Relaxed crystal structures

TcN (P63/mmc), relaxed in r2SCAN:
{"group": "P6_3/mmc", "cell": {"a": 2.803, "c": 5.632}, "sites": [["Tc", "2a", 0, 0, 0], ["N", "2c", "1/3", "2/3", 0.25]]}

TiN (P63/mmc), relaxed in r2SCAN:
{"group": "P6_3/mmc", "cell": {"a": 2.972, "c": 5.135}, "sites": [["Ti", "2a", 0, 0, 0], ["N", "2c", "1/3", "2/3", 0.25]]}

SrN (C2/m), relaxed in PBEsol:
{"group": "C2/m", "cell": {"a": 13.407, "b": 3.724, "c": 6.654, "beta": 94.44}, "sites": [["Sr", "4i", 0.1515, 0, 0.8914], ["Sr", "4i", 0.3543, 0, 0.5925], ["N", "4i", 0.2474, 0, 0.249], ["N", "4i", 0.0222, 0, 0.5836]]}
